Relaxed structures from a DFT study of B at the coincidence interface of Ir(111) with Ta-terminated WC-type TaN(0001)

They can include metastable forms and reference structures, such as a clean host or a free molecule. Learned potentials proposed many of the starting structures, and made any amorphous part.

A periodic cell (BIr96N39Ta52), relaxed in r2SCAN with the first 42 atoms held:
188
Lattice="10.8748 0 0 -5.4374 9.4178 0 -5.4374 3.1393 24.319" pbc="T T T"
N 0.795 2.905 20.418
N 3.692 3.577 20.423
N -1.303 5.081 20.423
N 1.629 5.771 20.401
N -6.347 6.482 20.418
N -0.437 7.926 20.418
N 2.497 8.655 20.423
N -4.267 4.31 20.462
N -3.405 7.219 20.454
N -5.475 9.406 20.454
N -2.546 10.105 20.454
N 0.405 10.814 20.462
N -7.564 11.607 20.462
Ta 5.283 3.018 21.908
Ta -2.583 3.983 21.908
Ta 0.355 4.648 21.879
Ta 3.238 5.229 21.879
Ta -4.751 5.972 21.906
Ta -1.693 6.804 21.905
Ta 1.294 7.435 21.879
Ta -6.691 8.131 21.905
Ta -3.809 8.91 21.89
Ta -0.793 9.563 21.906
Ta -8.689 10.312 21.908
Ta -5.882 11.196 21.906
Ta -3.043 11.796 21.905
Ir 1.629 5.771 24.042
Ir 0.355 3.316 24.122
Ir 3.125 3.526 24.098
Ir -1.063 5.597 24.098
Ir -6.483 5.896 24.122
Ir -5.123 8.137 24.125
Ir 0.139 8.101 24.122
Ir -8.05 8.189 24.098
Ir -2.482 8.158 24.125
Ir -3.821 10.435 24.125
Ir -3.694 5.772 24.177
Ir -6.584 10.38 24.177
Ir -1.148 10.579 24.177
Ir -2.432 3.304 24.312
Ir -5.079 3.487 24.312
Ir -9.352 10.521 24.312
Ir 3.027 1.807 2.124
Ir 5.732 1.826 2.091
Ir 0.284 1.9 2.13
Ir 8.431 1.879 2.091
Ir -1.119 4.218 2.094
Ir 1.651 4.202 2.079
Ir 4.347 4.167 2.094
Ir 7.036 4.19 2.092
Ir -2.503 6.542 2.125
Ir 0.258 6.537 2.079
Ir 5.653 6.543 2.13
Ir 2.977 6.575 2.078
Ir -1.052 8.87 2.13
Ir 1.658 8.927 2.093
Ir 4.363 8.964 2.125
Ir -3.808 8.91 2.196
Ir 4.361 1.047 4.319
Ir -1.084 1.082 4.319
Ir 1.63 1.074 4.348
Ir 7.078 1.057 4.304
Ir -2.452 3.43 4.304
Ir 0.273 3.438 4.307
Ir 2.982 3.415 4.31
Ir 5.696 3.408 4.304
Ir -3.829 5.766 4.319
Ir -1.089 5.777 4.309
Ir 1.629 5.771 4.3
Ir 4.327 5.763 4.306
Ir -5.179 8.121 4.348
Ir -2.441 8.118 4.348
Ir 0.287 8.112 4.307
Ir 2.992 8.121 4.31
Ir -1.092 2.627 6.52
Ir 1.614 2.648 6.539
Ir 4.326 2.648 6.515
Ir 7.066 2.631 6.493
Ir -2.425 4.996 6.516
Ir 0.285 4.996 6.529
Ir 2.972 4.995 6.528
Ir 5.712 4.988 6.519
Ir -3.8 7.339 6.539
Ir -1.07 7.346 6.539
Ir 1.628 7.323 6.528
Ir 4.341 7.321 6.538
Ir -5.175 9.69 6.539
Ir -2.451 9.704 6.539
Ir 0.265 9.699 6.519
Ir 2.984 9.67 6.515
Ir 8.423 1.799 8.674
Ir 2.956 1.863 8.736
Ir 5.666 1.873 8.673
Ir -1.042 4.185 8.7
Ir 7.107 4.223 8.673
Ir 4.337 4.253 8.701
Ir -2.422 6.576 8.736
Ir -3.81 8.91 8.739
Ir 1.588 8.877 8.7
Ir 4.35 8.876 8.736
Ir 0.252 1.811 8.761
Ir 1.639 4.199 8.782
Ir 0.263 6.548 8.782
Ir 2.985 6.566 8.783
Ir 5.747 6.56 8.761
Ir -1.114 8.944 8.762
Ir -2.382 3.366 10.834
Ir 5.715 3.501 10.835
Ir 1.55 10.445 10.836
Ir 0.334 3.359 11.047
Ir -3.703 5.755 11.011
Ir 4.364 5.859 11.049
Ir 0.185 8.098 11.05
Ir -2.447 8.163 11.049
Ir -6.596 10.396 11.01
Ir -1.13 10.579 11.008
Ir 3.092 3.529 11.11
Ir -1.046 5.626 11.109
Ir -5.136 8.105 11.05
Ir 2.838 8.159 11.11
Ir -3.843 10.465 11.051
Ir 1.628 5.771 11.186
B 7.067 2.632 12.102
Ta -0.444 1.752 13.295
Ta 2.375 2.363 13.3
Ta 5.207 3.051 13.317
Ta -2.517 4.036 13.316
Ta 0.359 4.645 13.33
Ta 3.238 5.236 13.33
Ta -4.729 5.988 13.296
Ta -1.696 6.832 13.3
Ta 1.287 7.433 13.331
Ta -6.667 8.121 13.299
Ta -3.809 8.912 13.287
Ta -0.815 9.578 13.296
Ta 2.198 10.229 13.317
N -3.402 7.225 14.743
N -5.472 9.401 14.744
N -2.552 10.106 14.743
N -2.11 2.164 14.751
N 0.792 2.9 14.79
N 3.678 3.588 14.8
N -4.253 4.337 14.751
N -1.287 5.088 14.8
N 1.628 5.771 14.808
N 4.533 6.482 14.79
N -0.44 7.931 14.79
N 2.494 8.637 14.8
N 0.375 10.813 14.751
Ta 2.461 2.383 16.175
Ta 5.392 3.105 16.17
Ta -2.562 3.845 16.17
Ta 0.371 4.571 16.186
Ta 3.297 5.283 16.187
Ta -4.654 6.009 16.17
Ta -1.722 6.744 16.175
Ta 1.218 7.46 16.187
Ta -6.729 8.186 16.175
Ta -3.809 8.91 16.161
Ta -0.874 9.63 16.17
Ta 2.056 10.364 16.17
Ta -5.899 11.093 16.17
N 0.791 2.872 17.605
N 3.723 3.583 17.606
N -4.234 4.317 17.603
N -1.314 5.052 17.606
N 1.629 5.771 17.605
N -6.317 6.495 17.605
N -3.398 7.22 17.602
N -0.463 7.946 17.604
N 2.477 8.678 17.606
N -5.478 9.4 17.602
N -2.55 10.111 17.602
N 0.382 10.839 17.602
N -7.575 11.575 17.602
Ta 5.391 3.103 19.041
Ta -2.564 3.847 19.041
Ta 0.369 4.57 19.026
Ta 3.299 5.281 19.026
Ta -4.657 6.008 19.037
Ta -1.726 6.739 19.034
Ta 1.218 7.463 19.026
Ta -6.73 8.191 19.034
Ta -3.809 8.91 19.036
Ta -0.871 9.627 19.037
Ta -8.816 10.364 19.041
Ta -5.898 11.096 19.037
Ta -2.97 11.8 19.034

A periodic cell (BIr96N39Ta52), relaxed in r2SCAN with the first 42 atoms held:
188
Lattice="10.8748 0 0 -5.4374 9.4178 0 -5.4374 3.1393 24.319" pbc="T T T"
N 0.795 2.905 20.418
N 3.692 3.577 20.423
N -1.303 5.081 20.423
N 1.629 5.771 20.401
N -6.347 6.482 20.418
N -0.437 7.926 20.418
N 2.497 8.655 20.423
N -4.267 4.31 20.462
N -3.405 7.219 20.454
N -5.475 9.406 20.454
N -2.546 10.105 20.454
N 0.405 10.814 20.462
N -7.564 11.607 20.462
Ta 5.283 3.018 21.908
Ta -2.583 3.983 21.908
Ta 0.355 4.648 21.879
Ta 3.238 5.229 21.879
Ta -4.751 5.972 21.906
Ta -1.693 6.804 21.905
Ta 1.294 7.435 21.879
Ta -6.691 8.131 21.905
Ta -3.809 8.91 21.89
Ta -0.793 9.563 21.906
Ta -8.689 10.312 21.908
Ta -5.882 11.196 21.906
Ta -3.043 11.796 21.905
Ir 1.629 5.771 24.042
Ir 0.355 3.316 24.122
Ir 3.125 3.526 24.098
Ir -1.063 5.597 24.098
Ir -6.483 5.896 24.122
Ir -5.123 8.137 24.125
Ir 0.139 8.101 24.122
Ir -8.05 8.189 24.098
Ir -2.482 8.158 24.125
Ir -3.821 10.435 24.125
Ir -3.694 5.772 24.177
Ir -6.584 10.38 24.177
Ir -1.148 10.579 24.177
Ir -2.432 3.304 24.312
Ir -5.079 3.487 24.312
Ir -9.352 10.521 24.312
Ir 3.048 1.826 2.121
Ir 5.752 1.849 2.088
Ir 0.307 1.921 2.126
Ir 8.451 1.904 2.086
Ir -1.099 4.242 2.092
Ir 1.673 4.22 2.078
Ir 4.367 4.189 2.088
Ir 7.055 4.213 2.089
Ir -2.486 6.567 2.125
Ir 0.276 6.563 2.082
Ir 2.994 6.598 2.073
Ir 5.668 6.563 2.127
Ir -1.032 8.896 2.13
Ir 1.677 8.953 2.089
Ir 4.381 8.984 2.123
Ir -3.789 8.93 2.193
Ir -1.052 1.119 4.31
Ir 1.666 1.11 4.34
Ir 4.394 1.085 4.322
Ir 7.109 1.096 4.302
Ir 5.724 3.446 4.298
Ir -2.418 3.468 4.298
Ir 0.31 3.478 4.301
Ir 3.019 3.454 4.302
Ir -3.801 5.803 4.317
Ir -1.053 5.815 4.309
Ir 1.665 5.809 4.288
Ir 4.35 5.796 4.299
Ir 0.321 8.15 4.313
Ir -5.15 8.156 4.34
Ir -2.409 8.155 4.347
Ir 3.021 8.158 4.304
Ir -1.038 2.685 6.495
Ir 1.67 2.695 6.53
Ir 4.368 2.696 6.517
Ir 7.102 2.689 6.485
Ir 3.027 5.04 6.546
Ir 5.739 5.04 6.506
Ir -2.385 5.052 6.501
Ir 0.339 5.055 6.521
Ir -3.764 7.384 6.534
Ir -1.026 7.4 6.539
Ir 1.673 7.389 6.544
Ir 4.382 7.361 6.526
Ir -5.13 9.732 6.521
Ir 3.025 9.724 6.504
Ir -2.409 9.753 6.536
Ir 0.308 9.753 6.521
Ir 8.478 1.891 8.641
Ir 0.326 1.88 8.708
Ir 3.025 1.911 8.749
Ir 5.737 1.951 8.704
Ir -3.745 4.29 8.653
Ir -0.971 4.26 8.664
Ir 4.41 4.295 8.749
Ir -2.368 6.637 8.721
Ir 4.382 8.931 8.7
Ir -3.754 8.959 8.732
Ir -1.061 9.005 8.749
Ir 1.646 8.978 8.736
Ir 1.699 4.257 8.774
Ir -5.084 6.624 8.766
Ir 0.322 6.628 8.783
Ir 3.036 6.622 8.778
Ir -2.346 3.581 10.722
Ir -6.403 10.477 10.824
Ir 5.836 3.6 10.921
Ir 1.62 10.578 10.85
Ir 0.413 3.418 11.046
Ir -3.631 5.843 11.014
Ir -0.957 5.764 11.037
Ir 0.288 8.233 11.026
Ir -1.038 10.658 11.016
Ir 3.15 3.575 11.113
Ir 4.406 5.94 11.1
Ir -5.096 8.176 11.065
Ir -2.374 8.228 11.07
Ir 2.925 8.21 11.073
Ir -3.771 10.521 11.065
Ir 1.692 5.819 11.178
B -2.318 2.036 11.961
Ta 2.355 2.366 13.296
Ta 5.248 2.984 13.296
Ta -2.65 3.817 13.323
Ta 0.316 4.619 13.314
Ta 3.225 5.199 13.334
Ta -4.763 5.901 13.289
Ta -1.755 6.747 13.288
Ta 1.251 7.403 13.32
Ta 4.162 8.078 13.304
Ta -3.828 8.868 13.289
Ta -0.89 9.527 13.295
Ta -5.958 11.12 13.333
Ta 2.04 10.237 13.415
N -3.443 7.176 14.735
N -2.59 10.081 14.743
N -2.177 2.116 14.821
N 0.761 2.862 14.779
N 3.667 3.544 14.785
N -4.298 4.271 14.762
N -1.356 5.023 14.766
N 1.596 5.732 14.796
N 4.51 6.445 14.786
N -0.482 7.884 14.774
N 2.462 8.59 14.81
N -5.508 9.367 14.753
N 0.343 10.77 14.778
Ta 2.438 2.355 16.171
Ta 5.361 3.072 16.176
Ta -2.592 3.811 16.186
Ta 0.338 4.535 16.176
Ta 3.273 5.25 16.183
Ta -4.682 5.978 16.169
Ta -1.755 6.703 16.163
Ta 1.186 7.422 16.183
Ta -6.756 8.155 16.179
Ta -3.838 8.881 16.16
Ta -0.907 9.593 16.172
Ta 2.024 10.324 16.211
Ta -5.927 11.061 16.186
N 0.773 2.852 17.605
N 3.703 3.562 17.605
N -4.255 4.297 17.61
N -1.333 5.029 17.602
N 1.608 5.747 17.601
N -6.335 6.473 17.605
N -3.417 7.197 17.599
N -0.486 7.919 17.601
N 2.456 8.648 17.615
N -5.496 9.377 17.607
N -2.57 10.09 17.602
N 0.355 10.815 17.617
N -7.591 11.554 17.624
Ta 5.38 3.091 19.045
Ta -2.574 3.836 19.046
Ta 0.359 4.559 19.023
Ta 3.289 5.27 19.025
Ta -4.667 5.997 19.037
Ta -1.736 6.728 19.031
Ta 1.207 7.449 19.025
Ta -6.74 8.178 19.037
Ta -3.819 8.899 19.036
Ta -0.883 9.614 19.038
Ta -5.907 11.085 19.042
Ta -2.98 11.79 19.034
Ta 2.047 10.351 19.052

A periodic cell (BIr96N39Ta52), relaxed in r2SCAN with the first 42 atoms held:
188
Lattice="10.8748 0 0 -5.4374 9.4178 0 -5.4374 3.1393 24.319" pbc="T T T"
N 0.795 2.905 20.418
N 3.692 3.577 20.423
N -1.303 5.081 20.423
N 1.629 5.771 20.401
N -6.347 6.482 20.418
N -0.437 7.926 20.418
N 2.497 8.655 20.423
N -4.267 4.31 20.462
N -3.405 7.219 20.454
N -5.475 9.406 20.454
N -2.546 10.105 20.454
N 0.405 10.814 20.462
N -7.564 11.607 20.462
Ta 5.283 3.018 21.908
Ta -2.583 3.983 21.908
Ta 0.355 4.648 21.879
Ta 3.238 5.229 21.879
Ta -4.751 5.972 21.906
Ta -1.693 6.804 21.905
Ta 1.294 7.435 21.879
Ta -6.691 8.131 21.905
Ta -3.809 8.91 21.89
Ta -0.793 9.563 21.906
Ta -8.689 10.312 21.908
Ta -5.882 11.196 21.906
Ta -3.043 11.796 21.905
Ir 1.629 5.771 24.042
Ir 0.355 3.316 24.122
Ir 3.125 3.526 24.098
Ir -1.063 5.597 24.098
Ir -6.483 5.896 24.122
Ir -5.123 8.137 24.125
Ir 0.139 8.101 24.122
Ir -8.05 8.189 24.098
Ir -2.482 8.158 24.125
Ir -3.821 10.435 24.125
Ir -3.694 5.772 24.177
Ir -6.584 10.38 24.177
Ir -1.148 10.579 24.177
Ir -2.432 3.304 24.312
Ir -5.079 3.487 24.312
Ir -9.352 10.521 24.312
Ir 3.026 1.808 2.124
Ir 5.732 1.827 2.089
Ir 0.283 1.902 2.129
Ir 8.429 1.881 2.089
Ir -1.123 4.22 2.092
Ir 1.649 4.201 2.08
Ir 4.347 4.169 2.091
Ir 7.033 4.192 2.082
Ir -2.509 6.543 2.121
Ir 0.255 6.539 2.082
Ir 5.652 6.546 2.127
Ir 2.978 6.577 2.082
Ir -1.053 8.87 2.13
Ir 1.657 8.928 2.093
Ir 4.361 8.966 2.123
Ir -3.81 8.911 2.195
Ir 4.363 1.047 4.314
Ir -1.091 1.082 4.318
Ir 1.626 1.072 4.34
Ir 7.076 1.057 4.304
Ir -2.457 3.431 4.302
Ir 0.265 3.446 4.304
Ir 2.984 3.421 4.307
Ir 5.695 3.409 4.299
Ir -3.832 5.766 4.318
Ir -1.091 5.779 4.309
Ir 1.626 5.776 4.289
Ir 4.321 5.765 4.31
Ir -5.185 8.119 4.343
Ir -2.441 8.115 4.342
Ir 0.287 8.113 4.312
Ir 2.986 8.123 4.314
Ir -1.098 2.632 6.514
Ir 7.063 2.634 6.492
Ir 1.61 2.651 6.503
Ir 4.331 2.659 6.503
Ir -2.437 5.002 6.508
Ir 0.261 4.993 6.532
Ir 2.986 4.998 6.537
Ir 5.71 4.995 6.509
Ir -3.804 7.339 6.534
Ir -1.076 7.347 6.538
Ir 4.339 7.327 6.54
Ir -5.175 9.686 6.531
Ir -2.46 9.696 6.516
Ir 0.262 9.698 6.516
Ir 2.976 9.671 6.514
Ir 1.622 7.337 6.551
Ir 0.194 1.798 8.716
Ir 3.031 1.832 8.668
Ir 8.403 1.802 8.687
Ir 5.676 1.888 8.685
Ir -1.102 4.194 8.721
Ir 7.099 4.221 8.687
Ir 1.633 4.319 8.712
Ir 4.373 4.263 8.736
Ir -2.429 6.58 8.74
Ir -3.815 8.894 8.737
Ir 1.585 8.909 8.74
Ir 4.349 8.883 8.742
Ir 0.247 6.564 8.789
Ir 2.991 6.59 8.792
Ir 5.743 6.565 8.767
Ir -1.117 8.943 8.759
B 1.678 2.698 9.943
Ir -2.448 3.325 10.851
Ir 5.765 3.489 10.865
Ir 1.521 10.5 10.874
Ir -3.703 5.738 11.008
Ir -6.653 10.374 11.029
Ir -1.121 10.568 10.999
Ir -1.047 5.626 11.089
Ir 4.358 5.888 11.078
Ir -5.136 8.096 11.055
Ir 0.154 8.082 11.078
Ir 2.819 8.145 11.092
Ir -2.465 8.171 11.069
Ir -3.882 10.391 11.144
Ir 0.199 3.327 11.183
Ir 3.166 3.564 11.206
Ir 1.619 5.791 11.21
Ta -0.439 1.731 13.318
Ta 2.418 2.352 13.341
Ta 5.295 3.014 13.296
Ta -2.575 3.97 13.281
Ta -4.735 5.966 13.296
Ta -1.691 6.799 13.298
Ta 1.298 7.455 13.338
Ta 4.189 8.128 13.298
Ta -3.809 8.875 13.332
Ta -0.8 9.578 13.298
Ta 2.185 10.315 13.289
Ta 0.369 4.67 13.358
Ta 3.245 5.238 13.353
N -2.116 2.176 14.747
N -4.256 4.309 14.741
N 0.401 10.81 14.748
N 0.802 2.896 14.794
N 3.701 3.572 14.787
N -1.296 5.076 14.781
N 1.637 5.779 14.82
N 4.536 6.481 14.792
N -3.398 7.206 14.755
N -0.437 7.927 14.787
N 2.501 8.66 14.785
N -5.47 9.392 14.759
N -2.542 10.094 14.758
Ta 2.471 2.379 16.184
Ta 5.398 3.099 16.168
Ta -2.558 3.842 16.163
Ta 0.375 4.567 16.192
Ta 3.305 5.28 16.192
Ta -4.652 6.002 16.171
Ta -1.721 6.734 16.173
Ta 1.221 7.463 16.188
Ta -6.729 8.187 16.175
Ta -3.805 8.903 16.175
Ta -0.867 9.623 16.173
Ta 2.061 10.362 16.166
Ta -5.894 11.092 16.177
N 0.795 2.87 17.608
N 3.728 3.58 17.608
N -4.231 4.314 17.603
N -1.312 5.048 17.604
N 1.632 5.771 17.609
N -6.314 6.494 17.606
N -3.396 7.214 17.605
N -0.462 7.942 17.605
N 2.479 8.678 17.605
N -5.477 9.397 17.607
N -2.546 10.107 17.608
N 0.385 10.835 17.604
N -7.571 11.575 17.604
Ta 5.393 3.101 19.041
Ta -2.563 3.846 19.04
Ta 0.37 4.569 19.027
Ta 3.3 5.28 19.027
Ta -4.656 6.006 19.037
Ta -1.724 6.738 19.034
Ta 1.22 7.462 19.026
Ta -6.73 8.191 19.035
Ta -3.808 8.908 19.04
Ta -0.869 9.625 19.038
Ta -8.815 10.363 19.041
Ta -5.897 11.095 19.039
Ta -2.968 11.799 19.037

A periodic cell (BIr96N39Ta52), relaxed in r2SCAN with the first 42 atoms held:
188
Lattice="10.8748 0 0 -5.4374 9.4178 0 -5.4374 3.1393 24.319" pbc="T T T"
N 0.795 2.905 20.418
N 3.692 3.577 20.423
N -1.303 5.081 20.423
N 1.629 5.771 20.401
N -6.347 6.482 20.418
N -0.437 7.926 20.418
N 2.497 8.655 20.423
N -4.267 4.31 20.462
N -3.405 7.219 20.454
N -5.475 9.406 20.454
N -2.546 10.105 20.454
N 0.405 10.814 20.462
N -7.564 11.607 20.462
Ta 5.283 3.018 21.908
Ta -2.583 3.983 21.908
Ta 0.355 4.648 21.879
Ta 3.238 5.229 21.879
Ta -4.751 5.972 21.906
Ta -1.693 6.804 21.905
Ta 1.294 7.435 21.879
Ta -6.691 8.131 21.905
Ta -3.809 8.91 21.89
Ta -0.793 9.563 21.906
Ta -8.689 10.312 21.908
Ta -5.882 11.196 21.906
Ta -3.043 11.796 21.905
Ir 1.629 5.771 24.042
Ir 0.355 3.316 24.122
Ir 3.125 3.526 24.098
Ir -1.063 5.597 24.098
Ir -6.483 5.896 24.122
Ir -5.123 8.137 24.125
Ir 0.139 8.101 24.122
Ir -8.05 8.189 24.098
Ir -2.482 8.158 24.125
Ir -3.821 10.435 24.125
Ir -3.694 5.772 24.177
Ir -6.584 10.38 24.177
Ir -1.148 10.579 24.177
Ir -2.432 3.304 24.312
Ir -5.079 3.487 24.312
Ir -9.352 10.521 24.312
Ir 3.022 1.808 2.119
Ir 5.727 1.827 2.087
Ir 0.282 1.902 2.124
Ir 8.425 1.882 2.088
Ir -1.126 4.22 2.092
Ir 1.646 4.2 2.081
Ir 4.341 4.169 2.093
Ir 7.029 4.191 2.087
Ir -2.51 6.545 2.123
Ir 0.252 6.539 2.08
Ir 5.647 6.546 2.127
Ir 2.973 6.577 2.079
Ir -1.059 8.872 2.129
Ir 1.653 8.928 2.091
Ir 4.358 8.968 2.122
Ir -3.814 8.914 2.191
Ir -1.095 1.087 4.317
Ir 1.622 1.077 4.345
Ir 4.351 1.053 4.314
Ir 7.07 1.062 4.297
Ir -2.462 3.434 4.301
Ir 0.261 3.442 4.307
Ir 2.975 3.421 4.314
Ir 5.687 3.411 4.302
Ir -3.838 5.766 4.319
Ir -1.099 5.777 4.306
Ir 1.619 5.77 4.289
Ir 4.318 5.763 4.302
Ir -5.184 8.124 4.339
Ir -2.453 8.121 4.34
Ir 0.276 8.115 4.304
Ir 2.984 8.125 4.306
Ir -1.102 2.632 6.511
Ir 1.606 2.646 6.532
Ir 4.317 2.649 6.511
Ir 7.052 2.636 6.491
Ir -2.44 4.997 6.511
Ir 0.269 4.983 6.535
Ir 2.967 4.993 6.54
Ir 5.701 4.992 6.513
Ir -3.815 7.344 6.531
Ir 1.615 7.336 6.515
Ir 4.334 7.336 6.522
Ir -1.088 7.36 6.526
Ir -5.183 9.697 6.526
Ir -2.467 9.709 6.533
Ir 0.243 9.7 6.505
Ir 2.978 9.675 6.505
Ir 8.406 1.814 8.682
Ir 2.948 1.865 8.741
Ir 5.65 1.883 8.69
Ir -1.086 4.163 8.737
Ir 4.348 4.234 8.734
Ir 7.093 4.221 8.679
Ir 0.155 6.502 8.713
Ir 3.046 6.528 8.722
Ir -2.461 6.586 8.729
Ir -3.827 8.917 8.742
Ir 4.363 8.901 8.731
Ir 1.591 8.989 8.682
Ir 0.24 1.822 8.754
Ir 1.624 4.175 8.78
Ir 5.733 6.567 8.765
Ir -1.145 8.958 8.767
B 1.551 7.322 9.922
Ir -2.451 3.332 10.856
Ir 5.747 3.495 10.862
Ir 1.509 10.539 10.882
Ir -3.713 5.743 10.999
Ir -2.507 8.164 11.027
Ir -6.622 10.44 10.985
Ir -1.14 10.57 11.008
Ir 0.34 3.359 11.078
Ir 3.076 3.515 11.076
Ir -1.079 5.586 11.127
Ir 4.376 5.84 11.067
Ir -5.196 8.12 11.072
Ir -3.872 10.458 11.064
Ir 0.047 8.074 11.216
Ir 2.856 8.263 11.224
Ir 1.631 5.696 11.254
Ta -0.442 1.756 13.295
Ta 2.411 2.371 13.296
Ta 5.308 3.02 13.287
Ta -2.569 3.983 13.281
Ta 3.26 5.218 13.344
Ta -4.719 5.969 13.3
Ta -1.685 6.832 13.302
Ta -3.796 8.903 13.293
Ta -0.796 9.606 13.329
Ta 2.206 10.294 13.291
Ta 0.33 4.644 13.355
Ta 1.305 7.443 13.38
Ta -6.643 8.108 13.358
N -2.111 2.177 14.742
N -4.25 4.313 14.744
N -2.541 10.107 14.749
N 0.8 2.897 14.785
N 3.705 3.571 14.783
N -1.305 5.082 14.789
N 1.634 5.765 14.816
N 4.543 6.468 14.806
N -3.393 7.221 14.751
N -0.428 7.933 14.797
N 2.511 8.655 14.799
N -5.461 9.401 14.757
N 0.411 10.817 14.758
Ta 2.473 2.382 16.172
Ta 5.401 3.101 16.166
Ta -2.556 3.843 16.164
Ta 0.374 4.567 16.191
Ta 3.305 5.276 16.192
Ta -4.647 6.004 16.174
Ta -1.719 6.739 16.176
Ta 1.224 7.461 16.2
Ta -6.722 8.186 16.191
Ta -3.8 8.909 16.166
Ta -0.863 9.628 16.18
Ta 2.066 10.364 16.169
Ta -5.89 11.094 16.17
N 0.797 2.87 17.605
N 3.729 3.58 17.605
N -4.229 4.315 17.604
N -1.311 5.049 17.605
N 1.633 5.768 17.61
N -6.311 6.492 17.61
N -3.394 7.218 17.604
N -0.46 7.944 17.61
N 2.482 8.679 17.611
N -5.471 9.401 17.607
N -2.545 10.111 17.605
N 0.389 10.838 17.607
N -7.568 11.576 17.604
Ta 5.394 3.102 19.041
Ta -2.562 3.846 19.04
Ta 0.371 4.569 19.027
Ta 3.301 5.279 19.028
Ta -4.654 6.007 19.038
Ta -1.724 6.739 19.035
Ta 1.221 7.462 19.03
Ta -6.728 8.191 19.039
Ta -3.806 8.91 19.038
Ta -0.869 9.627 19.039
Ta -8.813 10.364 19.042
Ta -5.895 11.096 19.037
Ta -2.968 11.799 19.034
